Relaxed surfaces of Ca2NiSi3 (Fmmm)

Miller indices refer to the conventional cell with roughly a = 8.0 Å, b = 8.7 Å, c = 13.8 Å. A slab's termination, or an adsorbate's site, needn't be the most stable one. Unless it was free, the lattice is the bulk crystal's, which may come from another functional.

A (111) slab (8 Ca, 4 Ni and 12 Si atoms), relaxed in r2SCAN:
24
Lattice="5.8911 0 0 -2.6867 7.4901 0 0 0 23.963" pbc="T T F"
Si 0.052 2.184 7.634
Si -1.237 5.842 7.659
Ca 1.701 6.955 7.938
Ca 3.019 3.205 7.95
Ni 0.091 4.253 8.305
Si 1.498 0.541 8.379
Ni 2.781 0.998 10.146
Si 1.31 4.7 10.083
Ca -0.242 2.019 10.674
Ca -1.596 5.779 10.679
Si 2.693 3.02 11.048
Si 1.307 6.872 11.05
Si 4.066 3.511 12.913
Si 2.68 7.363 12.915
Ca 2.411 0.873 13.289
Ca 1.078 4.603 13.284
Ni -0.612 1.894 13.817
Si -1.828 5.682 13.88
Si 0.671 2.351 15.584
Ni -0.609 6.13 15.658
Ca 3.672 3.427 16.025
Ca 2.354 7.177 16.013
Si 2.117 0.709 16.329
Si 0.719 4.541 16.304

A (111) slab (8 Ca, 4 Ni and 12 Si atoms), relaxed in r2SCAN:
24
Lattice="5.8911 0 0 -2.6867 7.4901 0 0 0 24.1375" pbc="T T F"
Si 1.731 6.962 7.534
Ni 3.284 3.295 7.9
Ca 1.597 0.545 8.063
Ca 0.246 4.339 8.068
Si 4.548 1.604 8.399
Si 3.171 5.399 8.407
Si 0.021 2.195 10.266
Si -1.282 5.804 10.278
Ca 2.953 3.172 10.706
Ca 1.61 6.922 10.753
Si 1.393 0.504 11.227
Ni 0.014 4.226 11.164
Si 1.293 4.687 12.911
Ni 2.673 0.965 12.974
Ca -0.267 2.02 13.432
Ca -1.61 5.76 13.384
Si 2.666 2.996 13.872
Si 1.282 6.877 13.859
Si 4.03 3.587 15.739
Si 2.72 7.283 15.731
Ca 2.441 0.852 16.069
Ca 1.09 4.646 16.075
Ni -0.597 1.896 16.238
Si -1.731 5.72 16.604

A (010) slab (12 Ca, 6 Ni and 18 Si atoms), relaxed in r2SCAN:
36
Lattice="7.9568 0 0 -3.9784 6.8914 0 0 0 28.0547" pbc="T T F"
Ca 0 0 7.89
Ca 1.989 3.446 7.886
Ni 0.07 2.258 9.65
Ni 3.908 4.634 9.65
Si 2.019 1.132 9.703
Si 6.033 1.242 9.683
Si 4.031 2.4 9.667
Si -0.053 4.491 9.667
Si -2.055 5.65 9.683
Si 1.959 5.759 9.703
Ca 0 0 11.868
Ca 3.978 0 11.885
Ca -1.989 3.446 11.875
Ca 1.989 3.446 11.862
Si 2.052 1.189 14.027
Si 5.908 1.187 14.027
Ni 3.981 2.3 14.027
Si 0.001 2.369 14.027
Si 3.977 4.522 14.027
Ni -0.002 4.592 14.027
Si -1.93 5.705 14.027
Si 1.926 5.703 14.027
Ca 0 0 16.187
Ca 3.978 0 16.169
Ca -1.989 3.446 16.179
Ca 1.989 3.446 16.193
Si 2.019 1.132 18.351
Si 6.033 1.242 18.371
Ni 0.07 2.258 18.405
Si 4.031 2.4 18.388
Si -0.053 4.491 18.388
Ni 3.908 4.634 18.405
Si -2.055 5.65 18.371
Si 1.959 5.759 18.351
Ca 0 0 20.164
Ca 1.989 3.446 20.168

A (110) slab (16 Ca, 8 Ni and 24 Si atoms), relaxed in r2SCAN:
48
Lattice="5.8911 0 0 0 13.7829 0 0 0 26.7539" pbc="T T F"
Ca 4.305 0 7.545
Si 1.399 1.127 7.648
Si 1.399 12.655 7.648
Ni 2.734 2.342 8.911
Ni 2.734 11.441 8.911
Ca 5.679 3.45 8.978
Ca 5.679 10.333 8.978
Si 2.721 4.523 9.072
Si 2.721 9.26 9.072
Si 3.944 1.207 10.359
Ca 1.165 6.891 10.436
Si 3.944 12.576 10.359
Ca 1.047 0 10.495
Si 4.15 5.696 10.451
Si 4.15 8.087 10.451
Si 5.359 2.376 11.884
Ni 5.445 4.6 11.891
Ni 5.445 9.183 11.891
Si 5.359 11.407 11.884
Ca 2.431 3.447 11.958
Ca 2.431 10.336 11.958
Si 0.816 5.714 13.344
Si 0.816 8.069 13.344
Ca 3.731 0 13.383
Si 0.835 1.177 13.409
Ca 3.811 6.891 13.371
Si 0.835 12.605 13.409
Ca 5.111 3.445 14.796
Ca 5.111 10.338 14.796
Ni 2.097 2.292 14.863
Si 2.184 4.515 14.87
Si 2.184 9.267 14.87
Ni 2.097 11.491 14.863
Ca 0.486 0 16.318
Si 3.393 1.195 16.303
Ca 0.604 6.891 16.259
Si 3.393 12.587 16.303
Si 3.598 5.684 16.394
Si 3.598 8.099 16.394
Si 4.821 2.369 17.682
Si 4.821 11.414 17.682
Ca 1.864 3.442 17.775
Ni 4.809 4.55 17.843
Ni 4.809 9.233 17.843
Ca 1.864 10.341 17.775
Si 0.252 5.764 19.106
Si 0.252 8.019 19.106
Ca 3.237 6.891 19.208
